Relaxed structures: P42/mnm MgTa2O6(101) on P2/c ScTaO4(010)

1 cell of MgTa2O6(101) on 2 of ScTaO4(010), with [010] along [100]; the film is strained by +2.5% and −1.4% in the plane and −0.5% along its normal. The learned potential PET-MAD placed the film on the substrate, for up to three pairs of terminations. DFT then relaxed up to 6 Å on each side of the interface, with the rest of the substrate held and the rest of the film rigid, and the same atoms of each slab alone.

The interface (10 Mg, 124 O, 16 Sc and 36 Ta atoms), relaxed in r2SCAN+rVV10:
186
Lattice="4.8034 0 0 0.2598 10.2136 0 0 0 57.6" pbc="T T F"
O 3.561 0.28 6.752
O 1.292 2.287 6.751
O 3.691 5.387 6.752
O 1.422 7.393 6.751
Sc 4.893 3.837 7.361
Sc 5.023 8.944 7.361
Ta 2.425 1.281 7.839
Ta 2.554 6.388 7.839
O 3.543 2.829 8.371
O 1.44 4.843 8.376
O 3.673 7.936 8.371
O 1.57 9.949 8.376
O 3.469 0.292 9.525
O 1.389 2.269 9.523
O 3.599 5.398 9.525
O 1.519 7.376 9.523
Ta 2.499 3.831 9.983
Ta 2.629 8.938 9.983
Sc 0.033 1.276 10.742
Sc 0.163 6.382 10.742
O 3.742 3.024 11.139
O 1.253 4.637 11.14
O 3.872 8.131 11.139
O 1.383 9.744 11.14
O 3.681 0.482 12.417
O 1.187 2.072 12.417
O 3.811 5.589 12.417
O 1.317 7.178 12.417
Sc 0.097 3.83 12.772
Sc 0.227 8.937 12.772
Ta 2.434 1.277 13.597
Ta 2.564 6.383 13.597
O 3.522 2.881 14.005
O 1.476 4.779 14.005
O 3.652 7.988 14.005
O 1.605 9.886 14.005
O 3.458 0.328 15.202
O 1.411 2.226 15.202
O 3.587 5.434 15.202
O 1.541 7.333 15.202
Ta 2.499 3.83 15.611
Ta 2.629 8.937 15.611
Sc 0.032 1.277 16.436
Sc 0.162 6.383 16.436
O 3.746 3.035 16.791
O 1.252 4.625 16.791
O 3.876 8.142 16.791
O 1.382 9.732 16.791
O 3.681 0.482 18.092
O 1.187 2.072 18.092
O 3.811 5.589 18.092
O 1.317 7.178 18.092
Sc 0.097 3.83 18.448
Sc 0.227 8.937 18.448
Ta 2.434 1.277 19.272
Ta 2.564 6.383 19.272
O 3.522 2.881 19.681
O 1.476 4.779 19.681
O 3.652 7.988 19.681
O 1.605 9.886 19.681
O 3.458 0.328 20.878
O 1.411 2.226 20.878
O 3.587 5.434 20.878
O 1.541 7.333 20.878
Ta 2.499 3.83 21.286
Ta 2.629 8.937 21.286
Sc 0.032 1.277 22.111
Sc 0.162 6.383 22.111
O 3.746 3.035 22.466
O 1.252 4.625 22.466
O 3.876 8.142 22.466
O 1.382 9.732 22.466
O 3.677 0.476 23.753
O 1.181 2.071 23.773
O 3.806 5.585 23.769
O 1.312 7.182 23.767
Sc 4.899 3.831 24.119
Sc 0.23 8.942 24.125
Ta 2.437 1.259 24.932
Ta 2.564 6.402 24.937
O 3.506 2.88 25.324
O 3.661 7.977 25.324
O 1.602 9.895 25.348
O 1.473 4.789 25.351
O 3.485 0.339 26.55
O 1.393 2.225 26.573
O 3.611 5.427 26.558
O 1.558 7.319 26.596
Ta 2.498 3.829 26.939
Ta 2.654 8.935 27.011
Sc 0.103 1.189 27.714
Sc 4.903 6.434 27.717
O 3.702 2.972 28.096
O 3.881 8.114 28.101
O 1.33 4.655 28.169
O 1.527 9.829 28.166
Mg 0.099 3.768 29.444
O 4.202 5.813 29.585
O 0.537 1.757 29.715
O 0.684 9.398 31.155
Ta 1.108 0.988 31.314
O 4.679 4.089 31.357
Ta 3.873 6.021 31.398
O 2.713 7.491 31.395
O 2.512 2.307 31.484
O 0.455 6.668 32.438
O 4.725 1.534 32.606
Ta 1.534 8.464 32.616
Ta 3.618 3.261 32.735
O 2.725 4.994 32.679
O 2.524 10.088 32.721
O 4.862 8.878 33.928
O 0.303 3.808 33.989
Mg 3.651 0.529 34.098
Mg 1.363 5.685 34.084
O 2.433 7.493 34.148
O 2.712 2.354 34.227
O 0.35 1.195 35.348
O 4.674 6.265 35.345
Ta 3.844 8.057 35.417
Ta 1.278 2.961 35.463
O 2.898 9.767 35.64
O 2.287 4.649 35.659
O 0.476 8.747 36.639
O 4.67 3.629 36.66
Ta 1.213 0.227 36.844
Ta 3.734 5.342 36.86
O 2.154 1.983 36.962
O 2.894 7.126 36.953
O 4.58 0.799 38.104
O 0.396 5.905 38.105
Mg 3.679 2.656 38.233
Mg 1.408 7.761 38.232
O 2.78 4.508 38.359
O 2.422 9.612 38.359
O 0.404 3.323 39.5
O 4.725 8.394 39.511
Ta 1.344 5.083 39.62
Ta 3.883 10.18 39.601
O 2.692 1.68 39.804
O 2.341 6.776 39.823
O 0.271 0.66 40.803
O 4.724 5.756 40.824
Ta 1.268 2.354 41.008
Ta 3.788 7.469 41.024
O 2.208 4.11 41.126
O 2.949 9.253 41.117
O 4.635 2.926 42.268
O 0.45 8.032 42.269
Mg 3.733 4.782 42.397
Mg 1.462 9.888 42.396
O 2.216 1.526 42.523
O 2.834 6.635 42.523
O 4.519 0.307 43.675
O 0.459 5.45 43.664
Ta 3.678 2.094 43.765
Ta 1.398 7.21 43.784
O 2.747 3.807 43.968
O 2.395 8.903 43.987
O 0.325 2.787 44.967
O 4.778 7.883 44.988
Ta 1.322 4.481 45.172
Ta 3.843 9.596 45.188
O 2.744 1.17 45.276
O 2.245 6.243 45.3
O 0.508 10.148 46.397
Mg 1.201 1.815 46.535
O 4.695 5.027 46.46
Mg 3.731 6.835 46.543
O 2.882 8.724 46.642
O 2.284 3.66 46.697
O 0.416 7.564 47.795
O 4.635 2.396 47.916
Ta 1.468 9.288 47.909
Ta 3.737 4.141 48.01
O 2.171 0.812 48.06
O 2.817 5.887 48.325
O 4.979 10.071 49.107
O 0.349 4.894 49.157
Ta 1.162 6.567 49.22
Ta 3.429 1.407 49.307
O 2.396 8.334 49.303
O 2.895 3.218 49.53
Mg 3.951 8.895 50.424
O 0.307 7.332 50.659
O 3.041 0.523 50.848

The strained slab of P42/mnm MgTa2O6(101) alone (10 Mg, 60 O and 20 Ta atoms), relaxed in r2SCAN+rVV10:
90
Lattice="4.8034 0 0 0.2598 10.2136 0 0 0 34.56" pbc="T T F"
O 0.815 1.813 6.729
O 2.649 5.209 6.943
Mg 1.483 3.64 7.174
O 0.668 9.379 8.061
Ta 1.12 0.923 8.289
O 4.728 4.186 8.305
Ta 3.601 5.921 8.342
O 2.843 7.636 8.4
O 2.427 2.484 8.54
O 0.464 6.669 9.263
O 4.663 1.52 9.53
Ta 1.453 8.373 9.536
Ta 3.74 3.248 9.739
O 2.472 10.098 9.678
O 2.787 5.021 9.791
O 4.823 8.876 10.89
Mg 3.609 0.512 11.048
O 0.37 3.827 10.96
Mg 1.318 5.708 11.053
O 2.384 7.512 11.123
O 2.765 2.401 11.216
O 0.367 1.205 12.303
O 4.649 6.267 12.305
Ta 3.822 8.065 12.373
Ta 1.307 2.966 12.46
O 2.283 4.656 12.633
O 2.895 9.773 12.614
O 4.667 3.636 13.634
O 0.473 8.754 13.613
Ta 1.21 0.234 13.818
Ta 3.731 5.349 13.834
O 2.15 1.99 13.936
O 2.891 7.132 13.927
O 4.577 0.806 15.078
O 0.393 5.912 15.079
Mg 3.676 2.662 15.207
Mg 1.404 7.767 15.206
O 2.776 4.515 15.334
O 2.419 9.619 15.333
O 0.401 3.33 16.474
O 4.721 8.4 16.485
Ta 1.341 5.09 16.594
Ta 3.88 10.187 16.575
O 2.689 1.687 16.778
O 2.337 6.783 16.797
O 0.267 0.667 17.777
O 4.721 5.763 17.798
Ta 1.264 2.361 17.982
Ta 3.785 7.476 17.998
O 2.205 4.117 18.1
O 2.945 9.259 18.091
O 4.631 2.933 19.242
O 0.447 8.039 19.243
Mg 3.73 4.789 19.371
Mg 1.459 9.894 19.37
O 2.213 1.532 19.497
O 2.83 6.642 19.497
O 4.515 0.314 20.649
O 0.455 5.457 20.638
Ta 3.674 2.1 20.739
Ta 1.395 7.216 20.758
O 2.743 3.814 20.942
O 2.392 8.91 20.962
O 0.321 2.794 21.941
O 4.775 7.89 21.962
Ta 1.318 4.488 22.146
O 2.741 1.177 22.25
Ta 3.839 9.603 22.162
O 2.242 6.25 22.274
O 4.691 5.033 23.434
O 0.504 10.155 23.371
Mg 1.198 1.821 23.509
Mg 3.728 6.842 23.517
O 2.879 8.73 23.616
O 2.28 3.667 23.671
O 0.413 7.57 24.769
O 4.631 2.402 24.89
Ta 1.464 9.295 24.883
O 2.167 0.818 25.034
Ta 3.733 4.148 24.984
O 2.814 5.893 25.299
O 0.346 4.9 26.131
O 4.976 10.078 26.081
Ta 1.159 6.574 26.194
Ta 3.426 1.414 26.281
O 2.392 8.341 26.277
O 2.892 3.224 26.504
Mg 3.947 8.902 27.398
O 0.304 7.338 27.633
O 3.038 0.529 27.822
